Relaxed crystal structures

Fe6Ga2Al (P-3m1), relaxed in r2SCAN:
{"group": "P-3m1", "cell": {"a": 4.096, "c": 7.652}, "sites": [["Fe", "2d", "1/3", "2/3", 0.1216], ["Fe", "2d", "1/3", "2/3", 0.4551], ["Fe", "2d", "1/3", "2/3", 0.7899], ["Ga", "2c", 0, 0, 0.333], ["Al", "1a", 0, 0, 0]]}
